Relaxed surfaces of InAlHg2Ga2S8 (P-4)

Miller indices refer to the conventional cell with roughly a = 5.5 Å, c = 10.4 Å. A slab's termination, or an adsorbate's site, needn't be the most stable one. Unless it was free, the lattice is the bulk crystal's, which may come from another functional.

A (001) slab (4 Al, 8 Ga, 8 Hg, 4 In and 32 S atoms), relaxed in r2SCAN+rVV10:
56
Lattice="7.7425 0 0 0 7.7425 0 0 0 35.2064" pbc="T T F"
S 5.926 3.257 7.792
S 1.816 4.486 7.792
S 5.694 0.061 8.365
S 2.049 7.681 8.365
Hg 1.626 2.318 8.634
Hg 6.116 5.424 8.634
Al 3.871 0 9.638
Ga 6.144 2.03 9.604
Ga 1.598 5.713 9.604
S 4.22 1.854 10.908
S 3.522 5.889 10.908
S 0.126 2.143 10.999
S 7.617 5.599 10.999
In 0 0 12.185
In 3.871 3.871 12.362
S 2.068 0.163 13.584
S 1.785 3.714 13.617
S 5.958 4.028 13.617
S 5.675 7.579 13.584
Ga 1.931 1.913 15.028
Hg 5.799 1.899 15.035
Hg 1.944 5.844 15.035
Ga 5.812 5.83 15.028
S 0.159 1.92 16.461
S 3.7 1.952 16.469
S 4.043 5.791 16.469
S 7.584 5.823 16.461
Al 3.871 0 17.607
Al 0 3.871 17.599
S 5.823 0.159 18.746
S 5.791 3.7 18.738
S 1.952 4.043 18.738
S 1.92 7.584 18.746
Hg 1.899 1.944 20.172
Ga 5.83 1.931 20.179
Ga 1.913 5.812 20.179
Hg 5.844 5.799 20.172
S 4.028 1.785 21.589
S 7.579 2.068 21.623
S 0.163 5.675 21.623
S 3.714 5.958 21.589
In 3.871 3.871 22.845
In 0 0 23.022
S 5.599 0.126 24.208
S 2.143 7.617 24.208
S 1.854 3.522 24.298
S 5.889 4.22 24.298
Ga 2.03 1.598 25.603
Al 0 3.871 25.569
Ga 5.713 6.144 25.603
Hg 5.424 1.626 26.573
Hg 2.318 6.116 26.573
S 0.061 2.049 26.841
S 7.681 5.694 26.841
S 3.257 1.816 27.414
S 4.486 5.926 27.414

A (100) slab (2 Al, 4 Ga, 4 Hg, 2 In and 16 S atoms), relaxed in r2SCAN+rVV10 with the first 10 atoms held:
28
Lattice="5.4748 0 0 0 10.4332 0 0 0 25.632" pbc="T T F"
Hg 0 2.7 11.493
Al 2.737 5.217 11.493
Ga 0 7.729 11.493
S 1.356 9.143 12.645
S 4.231 6.319 12.769
S 3.889 1.29 12.875
S 1.462 4.114 12.987
In 0 0 14.231
Ga 2.737 2.704 14.231
Hg 2.737 7.734 14.231
S 1.1 8.693 6.999
S 3.97 1.499 7.247
In 0.024 10.369 8.325
Hg 2.6 8.375 8.795
Ga 3.049 2.312 9.027
S 3.984 4.129 9.922
S 1.448 1.202 10.032
S 1.308 6.376 10.215
S 4.259 9.25 10.3
S 3.913 4.172 15.537
S 1.533 1.342 15.585
S 1.35 6.334 15.841
S 4.134 9.158 15.902
Ga 5.11 7.351 16.771
Hg 0.162 3.322 16.99
Al 2.72 5.137 17.306
S 4.104 6.453 18.453
S 1.778 3.705 18.659

A (100) slab (3 Al, 6 Ga, 6 Hg, 3 In and 24 S atoms), relaxed in r2SCAN+rVV10 with the first 18 atoms held:
42
Lattice="5.4748 0 0 0 10.4332 0 0 0 31.1068" pbc="T T F"
S 1.356 9.143 12.645
S 4.231 6.319 12.769
S 3.889 1.29 12.875
S 1.462 4.114 12.987
In 0 0 14.231
Ga 2.737 2.704 14.231
Hg 2.737 7.734 14.231
S 4.013 4.114 15.474
S 1.586 1.29 15.587
S 1.244 6.319 15.693
S 4.119 9.143 15.817
Hg 0 2.7 16.968
Al 2.737 5.217 16.968
Ga 0 7.729 16.968
S 1.356 9.143 18.12
S 4.231 6.319 18.243
S 3.889 1.29 18.35
S 1.462 4.114 18.462
S 1.1 8.713 6.981
S 3.967 1.501 7.249
In 0.031 10.381 8.328
Hg 2.633 8.424 8.745
Ga 3.046 2.316 9.029
S 3.975 4.131 9.926
S 1.449 1.206 10.04
S 1.312 6.368 10.149
S 4.275 9.232 10.289
Hg 0.01 2.728 11.495
Al 2.711 5.255 11.471
Ga 0.034 7.686 11.45
In 0.031 0.044 19.741
Ga 2.704 2.656 19.743
Hg 2.725 7.77 19.703
S 3.898 4.16 21.014
S 1.54 1.332 21.135
S 1.348 6.34 21.308
S 4.142 9.163 21.374
Ga 5.111 7.357 22.244
Hg 0.127 3.375 22.51
Al 2.713 5.146 22.774
S 4.099 6.459 23.923
S 1.776 3.721 24.144
